Relaxed structures: Fm-3m MgO(100) on F-43m InAs(110)

6 cells of MgO(100) on 2 of InAs(110), with [001] along [1-10]; the film is strained by +2.9% and −3.0% in the plane and +0.4% along its normal. The learned potential PET-MAD placed the film on the substrate, for up to three pairs of terminations. DFT then relaxed up to 6 Å on each side of the interface, with the rest of the substrate held and the rest of the film rigid, and the same atoms of each slab alone.

The interface (22 As, 22 In, 54 Mg and 54 O atoms), relaxed in r2SCAN+rVV10:
152
Lattice="4.3047 0 0 0 12.1754 0 0 0 56" pbc="T T F"
As 2.158 1.722 7.145
As 2.158 7.81 7.145
In 0.003 0.433 7.877
In 0.003 6.521 7.877
In 2.162 3.034 9.456
In 2.162 9.122 9.456
As 0.009 4.554 9.579
As 0.009 10.642 9.579
In 0.003 0.021 11.731
As 2.156 1.553 11.672
In 0.003 6.109 11.731
As 2.156 7.641 11.672
In 2.152 3.044 13.848
As 0 4.566 13.848
In 2.152 9.132 13.848
As 0 10.653 13.848
In 0 0 16
As 2.152 1.522 16
In 0 6.088 16
As 2.152 7.61 16
In 2.152 3.044 18.152
As 0 4.566 18.152
In 2.152 9.132 18.152
As 0 10.653 18.152
In 0 0 20.305
As 2.152 1.522 20.305
In 0 6.088 20.305
As 2.152 7.61 20.305
In 2.152 3.044 22.457
As 0 4.566 22.457
In 2.152 9.132 22.457
As 0 10.653 22.457
As 2.159 1.521 24.605
In 0.003 6.118 24.574
As 2.155 7.65 24.636
In 0.006 12.173 24.598
As 0.009 4.53 26.694
In 2.158 3.004 26.795
As 0.01 10.661 26.783
In 2.163 9.126 26.855
In 4.298 6.46 28.428
In 0.045 0.441 28.523
As 2.185 1.789 29.141
As 2.158 7.759 29.12
O 0.782 12.081 32.01
Mg 0.801 1.946 32.088
O 2.963 1.933 32.116
O 0.796 3.972 32.058
Mg 2.948 3.96 32.094
Mg 0.8 5.996 32.12
O 2.954 5.986 32.055
O 0.775 8.02 32.089
Mg 2.939 8.028 32.059
Mg 0.79 10.044 32.089
O 2.942 10.064 32.06
Mg 2.939 12.084 32.103
O 0.799 1.932 34.191
Mg 2.95 1.937 34.191
Mg 0.796 3.963 34.185
O 2.948 3.969 34.194
O 0.797 5.992 34.195
Mg 2.949 5.998 34.183
Mg 0.79 8.026 34.181
O 2.941 8.024 34.187
Mg 2.944 10.049 34.176
O 0.792 10.06 34.184
Mg 0.79 12.083 34.184
O 2.943 12.079 34.188
Mg 0.796 1.936 36.292
O 2.948 1.935 36.293
O 0.795 3.964 36.293
Mg 2.947 3.967 36.291
Mg 0.795 5.995 36.291
O 2.947 5.996 36.293
O 0.793 8.025 36.29
Mg 2.945 8.024 36.288
Mg 0.793 10.053 36.289
O 2.946 10.053 36.29
O 0.793 12.082 36.291
Mg 2.946 12.08 36.29
O 0.794 1.936 38.395
Mg 2.946 1.936 38.395
Mg 0.794 3.965 38.395
O 2.946 3.965 38.395
O 0.794 5.995 38.395
Mg 2.946 5.995 38.395
Mg 0.794 8.024 38.395
O 2.946 8.024 38.395
O 0.794 10.053 38.395
Mg 2.946 10.053 38.395
Mg 0.794 12.082 38.395
O 2.946 12.082 38.395
Mg 0.794 1.936 40.495
O 2.946 1.936 40.495
O 0.794 3.965 40.495
Mg 2.946 3.965 40.495
Mg 0.794 5.995 40.495
O 2.946 5.995 40.495
O 0.794 8.024 40.495
Mg 2.946 8.024 40.495
Mg 0.794 10.053 40.495
O 2.946 10.053 40.495
O 0.794 12.082 40.495
Mg 2.946 12.082 40.495
O 0.794 1.936 42.595
Mg 2.946 1.936 42.595
Mg 0.794 3.965 42.595
O 2.946 3.965 42.595
O 0.794 5.995 42.595
Mg 2.946 5.995 42.595
Mg 0.794 8.024 42.595
O 2.946 8.024 42.595
O 0.794 10.053 42.595
Mg 2.946 10.053 42.595
Mg 0.794 12.082 42.595
O 2.946 12.082 42.595
Mg 0.791 1.934 44.698
O 2.945 1.935 44.681
O 0.793 3.964 44.681
Mg 2.943 3.964 44.698
Mg 0.791 5.993 44.698
O 2.945 5.993 44.681
O 0.793 8.022 44.681
Mg 2.943 8.022 44.698
Mg 0.791 10.051 44.698
O 2.945 10.052 44.681
O 0.793 12.081 44.681
Mg 2.943 12.081 44.698
O 0.792 1.933 46.776
Mg 2.948 1.933 46.795
Mg 0.795 3.962 46.795
O 2.944 3.963 46.776
O 0.792 5.992 46.776
Mg 2.948 5.991 46.795
Mg 0.795 8.021 46.795
O 2.944 8.021 46.776
Mg 2.948 10.05 46.795
O 0.792 10.051 46.776
Mg 0.795 12.079 46.795
O 2.944 12.08 46.776
Mg 0.794 1.933 48.885
O 2.946 1.933 48.901
O 0.793 3.962 48.901
Mg 2.946 3.962 48.885
Mg 0.794 5.991 48.885
O 2.946 5.992 48.901
O 0.793 8.021 48.901
Mg 2.946 8.02 48.885
Mg 0.794 10.05 48.885
O 2.946 10.05 48.901
O 0.793 12.079 48.901
Mg 2.946 12.079 48.885

The strained slab of Fm-3m MgO(100) alone (54 Mg and 54 O atoms), relaxed in r2SCAN+rVV10:
108
Lattice="4.3047 0 0 0 12.1754 0 0 0 30.24" pbc="T T F"
Mg 0.805 1.937 6.726
O 2.958 1.937 6.685
O 0.805 3.966 6.685
Mg 2.958 3.966 6.726
Mg 0.805 5.995 6.726
O 2.958 5.995 6.685
O 0.805 8.024 6.685
Mg 2.958 8.024 6.726
Mg 0.805 10.054 6.726
O 2.958 10.054 6.685
O 0.805 12.083 6.685
Mg 2.958 12.083 6.726
O 0.805 1.937 8.815
Mg 2.958 1.937 8.808
Mg 0.805 3.966 8.808
O 2.958 3.966 8.815
O 0.805 5.995 8.815
Mg 2.958 5.995 8.808
Mg 0.805 8.024 8.808
O 2.958 8.024 8.815
O 0.805 10.054 8.815
Mg 2.958 10.054 8.808
Mg 0.805 12.083 8.808
O 2.958 12.083 8.815
Mg 0.805 1.937 10.917
O 2.958 1.937 10.916
O 0.805 3.966 10.916
Mg 2.958 3.966 10.917
Mg 0.805 5.995 10.917
O 2.958 5.995 10.916
O 0.805 8.025 10.916
Mg 2.958 8.025 10.917
Mg 0.805 10.054 10.917
O 2.958 10.054 10.916
O 0.805 12.083 10.916
Mg 2.958 12.083 10.917
O 0.805 1.937 13.02
Mg 2.958 1.937 13.02
Mg 0.805 3.966 13.02
O 2.958 3.966 13.02
O 0.805 5.996 13.02
Mg 2.958 5.996 13.02
Mg 0.805 8.025 13.02
O 2.958 8.025 13.02
O 0.805 10.054 13.02
Mg 2.958 10.054 13.02
Mg 0.805 12.083 13.02
O 2.958 12.083 13.02
Mg 0.805 1.937 15.12
O 2.958 1.937 15.12
O 0.805 3.966 15.12
Mg 2.958 3.966 15.12
Mg 0.805 5.996 15.12
O 2.958 5.996 15.12
O 0.805 8.025 15.12
Mg 2.958 8.025 15.12
Mg 0.805 10.054 15.12
O 2.958 10.054 15.12
O 0.805 12.083 15.12
Mg 2.958 12.083 15.12
O 0.805 1.937 17.22
Mg 2.958 1.937 17.22
Mg 0.805 3.966 17.22
O 2.958 3.966 17.22
O 0.805 5.996 17.22
Mg 2.958 5.996 17.22
Mg 0.805 8.025 17.22
O 2.958 8.025 17.22
O 0.805 10.054 17.22
Mg 2.958 10.054 17.22
Mg 0.805 12.083 17.22
O 2.958 12.083 17.22
Mg 0.802 1.935 19.323
O 2.956 1.936 19.306
O 0.804 3.965 19.306
Mg 2.954 3.965 19.323
Mg 0.802 5.994 19.323
O 2.956 5.994 19.306
O 0.804 8.023 19.306
Mg 2.954 8.023 19.323
Mg 0.802 10.052 19.323
O 2.956 10.052 19.306
O 0.804 12.082 19.306
Mg 2.954 12.082 19.323
O 0.803 1.934 21.401
Mg 2.959 1.934 21.42
Mg 0.806 3.963 21.42
O 2.955 3.964 21.401
O 0.803 5.993 21.401
Mg 2.959 5.992 21.42
Mg 0.806 8.022 21.42
O 2.955 8.022 21.401
O 0.803 10.051 21.401
Mg 2.959 10.051 21.42
Mg 0.806 12.08 21.42
O 2.955 12.081 21.401
Mg 0.805 1.933 23.51
O 2.957 1.934 23.526
O 0.804 3.963 23.526
Mg 2.957 3.963 23.51
Mg 0.805 5.992 23.51
O 2.957 5.992 23.526
O 0.804 8.022 23.526
Mg 2.957 8.021 23.51
Mg 0.805 10.05 23.51
O 2.957 10.051 23.526
O 0.804 12.08 23.526
Mg 2.957 12.08 23.51
